Relaxed structures from a DFT study of interstitial H in amorphous In-Ga-Zn oxide (In:Ga:Zn = 1:1:2)

They can include metastable forms and reference structures, such as a clean host or a free molecule. Learned potentials proposed many of the starting structures, and made any amorphous part.

A periodic cell (Ga18HIn18O90Zn36, charge -1), relaxed in r2SCAN:
163
Lattice="12.7268 0 0 0 12.7268 0 0 0 12.7268" pbc="T T T"
O 5.308 10.014 0.039
In 4.452 2.442 0.373
O 4.469 0.296 0.533
Zn 10.51 9.699 0.534
Ga 10.576 2.376 0.732
Ga 2.151 4.992 0.805
O 3.563 6.234 0.771
O 11.177 0.456 0.932
Zn 7.807 0.986 0.871
In 5.697 5.815 0.883
Zn 0.514 0.322 1.036
O 7.823 4.967 1.081
Ga 9.64 5.477 1.077
O 12.11 8.563 1.054
O 1.128 11.302 1.234
O 10.931 4.158 1.302
Zn 8.007 10.882 1.28
O 0.644 2.16 1.505
Zn 2.576 7.836 1.578
O 6.4 2.002 1.742
In 5.261 9.612 2.127
O 5.931 7.647 2.246
O 10.728 10.708 2.275
O 8.621 12.468 2.272
O 3.803 2.403 2.448
O 6.144 11.424 2.441
Zn 7.027 3.678 2.507
O 1.652 4.673 2.539
O 9.454 6.588 2.507
In 4.971 0.561 2.615
Ga 10.485 12.613 2.568
O 10.377 2.009 2.705
In 12.446 3.701 2.743
O 3.291 9.745 2.669
Ga 2.126 11.191 2.721
Zn 7.856 7.556 2.763
O 8.164 9.442 2.777
O 5.497 4.939 2.889
Zn 12.641 8.848 2.888
Zn 1.979 1.878 2.992
O 1.577 7.718 3.227
O 2.857 0.026 3.319
Ga 9.836 9.773 3.562
O 12.075 5.49 3.864
Ga 10.639 6.641 3.872
O 11.04 8.418 3.942
O 0.885 10.385 3.936
Zn 1.423 5.944 4.03
Ga 9.376 2.454 4.143
In 4.06 3.768 4.103
O 8.105 3.761 4.1
In 5.376 6.761 4.125
In 7.399 11.842 4.155
O 11.444 12.633 4.159
O 0.621 2.563 4.329
O 5.574 0.43 4.631
O 8.268 0.992 4.675
O 7.343 7.037 4.744
In 2.553 9.05 4.682
O 3.591 5.899 4.755
O 4.587 8.497 4.949
O 9.093 10.632 5.007
Ga 12.464 11.388 5.053
Zn 3.705 12.672 5.236
Zn 12.088 1.473 5.398
Zn 8.069 5.225 5.363
O 9.927 5.91 5.379
Zn 6.723 1.967 5.463
Zn 7.636 8.878 5.464
O 6.557 10.442 5.473
O 5.482 3.368 5.63
O 3.397 10.832 5.642
O 10.389 2.495 5.715
H 3.668 6.006 5.732
O 1.154 5.323 5.922
Zn 11.895 5.311 5.916
In 1.895 3.337 6.051
Ga 4.93 9.956 6.097
O 11.704 10.062 6.066
O 0.495 12.647 6.11
Zn 9.256 0.848 6.34
O 1.58 8.279 6.317
O 2.989 1.313 6.381
O 11.676 7.252 7.046
O 8.749 8.599 7.027
Ga 12.684 8.8 6.952
In 9.864 10.398 7.042
Zn 4.527 2.533 7.094
Zn 9.628 6.796 7.065
O 7.904 1.942 7.218
Zn 1.94 6.572 7.2
O 10.297 12.358 7.196
O 8.34 5.019 7.35
Ga 1.511 0.737 7.352
O 0.479 2.301 7.38
Zn 9.576 3.448 7.433
O 11.356 4.646 7.633
O 3.878 6.533 7.552
O 3.13 3.633 7.922
O 5.125 9.602 7.868
O 5.333 1.087 8.109
Ga 7.126 1.056 8.631
Ga 4.003 5.075 8.637
Zn 4.943 7.836 8.611
O 0.216 9.53 8.6
Ga 11.758 6.281 8.671
O 2.225 0.124 8.937
Zn 10.678 0.373 8.852
O 5.706 4.378 8.923
Ga 7.31 5.301 8.884
O 0.956 6.566 8.928
O 6.772 7.067 8.864
O 10.317 2.337 8.971
In 12.185 3.273 9.05
O 7.411 11.996 8.966
O 9.92 6.921 9.122
In 8.389 8.377 9.14
Zn 5.979 10.728 9.089
O 9.775 10.045 9.26
In 4.122 0.481 9.612
O 12.21 12.207 9.628
In 1.567 8.487 9.778
Zn 11.592 9.883 10.012
O 3.639 8.29 10.119
O 7.297 1.979 10.208
O 11.741 5.165 10.183
O 1.051 3.358 10.345
O 3.28 5.374 10.349
O 7.114 9.585 10.281
Ga 1.186 12.132 10.274
Zn 5.841 3.201 10.429
O 8.247 4.706 10.419
O 9.654 0.157 10.592
Zn 2.928 3.457 10.63
Zn 1.024 5.403 10.616
O 4.772 11.517 10.609
Zn 9.207 2.119 10.658
Zn 9.908 5.648 10.693
In 8.461 11.213 10.741
O 1.864 10.526 10.812
O 4.258 2.092 10.865
O 12.63 8.323 11.05
Zn 3.957 6.871 11.499
Zn 3.688 9.809 11.468
In 11.464 0.088 11.599
O 0.934 0.498 11.772
O 11.444 2.285 11.774
O 11.531 10.704 11.878
O 5.862 7.132 12.034
Zn 6.831 8.757 12.021
Zn 0.708 2.53 12.129
Zn 7.685 3.932 12.143
O 5.697 3.982 12.332
Ga 5.505 11.846 12.33
O 10.194 6.482 12.398
O 7.3 12.189 12.399
O 0.868 5.797 12.497
Zn 12.08 7.012 12.467
In 0.68 9.775 12.536
O 8.65 9.756 12.534
O 2.606 3.43 12.645
O 8.848 2.383 12.673
O 2.516 8.736 12.676

A periodic cell (Ga18HIn18O90Zn36, charge -1), relaxed in HSE06:
163
Lattice="12.7268 0 0 0 12.7268 0 0 0 12.7268" pbc="T T T"
O 5.307 10.023 0.027
In 4.449 2.446 0.375
O 4.485 0.311 0.529
Zn 10.521 9.714 0.532
Ga 10.559 2.353 0.763
Ga 2.161 4.994 0.78
O 3.565 6.237 0.752
O 11.18 0.437 0.94
Zn 7.801 0.975 0.881
In 5.69 5.81 0.891
Zn 0.499 0.329 1.034
O 7.82 4.97 1.087
Ga 9.639 5.463 1.097
O 12.128 8.579 1.058
O 1.135 11.315 1.241
Zn 8.001 10.868 1.274
O 10.908 4.127 1.36
O 0.638 2.175 1.498
Zn 2.575 7.828 1.571
O 6.402 1.996 1.754
In 5.242 9.62 2.102
O 5.909 7.663 2.248
O 10.711 10.707 2.273
O 8.602 12.438 2.279
O 3.817 2.412 2.439
O 6.124 11.414 2.437
Zn 7.017 3.683 2.514
O 1.647 4.715 2.511
O 9.447 6.583 2.514
In 4.973 0.569 2.607
Ga 10.464 12.608 2.573
O 10.301 1.944 2.693
In 12.482 3.745 2.724
O 3.3 9.764 2.685
Ga 2.13 11.198 2.723
Zn 7.843 7.551 2.771
O 8.163 9.43 2.769
O 5.487 4.952 2.888
Zn 12.647 8.852 2.898
Zn 1.988 1.899 2.981
O 1.592 7.734 3.232
O 2.861 0.036 3.306
Ga 9.828 9.768 3.553
O 12.078 5.51 3.86
Ga 10.636 6.646 3.871
O 11.035 8.42 3.93
O 0.894 10.4 3.943
Zn 1.441 5.958 4.033
Ga 9.352 2.423 4.144
O 8.103 3.743 4.105
In 4.064 3.758 4.129
In 5.367 6.777 4.117
In 7.383 11.822 4.142
O 11.439 12.615 4.159
O 0.594 2.58 4.296
O 5.573 0.414 4.609
O 8.257 0.953 4.683
O 7.324 7.032 4.739
In 2.559 9.06 4.685
O 3.618 5.911 4.771
O 4.576 8.491 4.964
O 9.081 10.599 5.007
Ga 12.472 11.394 5.062
Zn 3.708 12.661 5.22
Zn 12.088 1.477 5.359
Zn 8.073 5.219 5.36
O 9.923 5.92 5.373
Zn 6.726 1.934 5.471
Zn 7.644 8.88 5.464
O 6.547 10.433 5.46
O 5.5 3.341 5.626
O 3.399 10.825 5.644
O 10.374 2.467 5.705
H 3.69 6.024 5.742
O 1.163 5.33 5.918
Zn 11.909 5.33 5.909
In 1.926 3.35 6
Ga 4.928 9.95 6.097
O 11.719 10.064 6.075
O 0.472 12.663 6.128
Zn 9.258 0.829 6.338
O 1.583 8.283 6.307
O 3.007 1.28 6.391
O 11.681 7.26 7.048
O 8.754 8.592 7.029
Ga 12.698 8.801 6.956
In 9.876 10.372 7.031
Zn 4.518 2.519 7.082
Zn 9.631 6.78 7.072
O 7.914 1.922 7.23
Zn 1.945 6.579 7.199
O 10.249 12.324 7.224
Ga 1.518 0.759 7.342
O 0.518 2.337 7.352
Zn 9.571 3.43 7.437
O 8.341 5.015 7.358
O 11.352 4.655 7.616
O 3.882 6.529 7.562
O 3.142 3.634 7.908
O 5.129 9.61 7.866
O 5.339 1.106 8.144
Ga 4.011 5.063 8.63
Zn 4.944 7.842 8.597
O 0.23 9.522 8.603
Ga 7.131 1.064 8.652
Ga 11.761 6.287 8.663
O 2.208 0.156 8.949
Zn 10.68 0.357 8.856
O 5.715 4.399 8.944
Ga 7.32 5.311 8.896
O 0.954 6.583 8.929
O 6.786 7.076 8.869
O 10.359 2.328 8.968
In 12.207 3.288 8.996
O 7.395 12.009 9
O 9.927 6.93 9.125
In 8.399 8.38 9.13
Zn 5.973 10.731 9.104
O 9.775 10.036 9.255
In 4.106 0.492 9.609
O 12.201 12.189 9.644
In 1.561 8.491 9.793
Zn 11.601 9.908 10.007
O 3.624 8.286 10.127
O 7.33 2.013 10.205
O 11.744 5.157 10.153
O 1.033 3.349 10.337
O 3.282 5.359 10.337
O 7.127 9.58 10.272
Ga 1.177 12.138 10.274
Zn 5.841 3.195 10.428
O 8.249 4.733 10.435
O 9.658 0.141 10.602
Zn 2.912 3.45 10.633
Zn 1.011 5.395 10.603
O 4.76 11.54 10.607
Zn 9.243 2.109 10.677
Zn 9.923 5.658 10.695
In 8.458 11.209 10.738
O 1.858 10.537 10.81
O 4.256 2.093 10.861
O 12.643 8.339 11.062
Zn 3.985 6.845 11.473
Zn 3.672 9.811 11.469
In 11.457 0.084 11.609
O 0.911 0.5 11.768
O 11.411 2.271 11.802
O 11.546 10.71 11.883
Zn 6.825 8.759 12.005
Zn 0.676 2.527 12.119
Zn 7.686 3.932 12.149
O 5.87 7.123 12.053
O 5.696 3.975 12.348
Ga 5.503 11.854 12.321
O 10.224 6.441 12.419
O 7.293 12.185 12.391
O 0.872 5.793 12.484
Zn 12.096 7.03 12.479
In 0.683 9.796 12.542
O 8.656 9.764 12.521
O 2.611 3.428 12.642
O 8.841 2.379 12.688
O 2.508 8.778 12.703
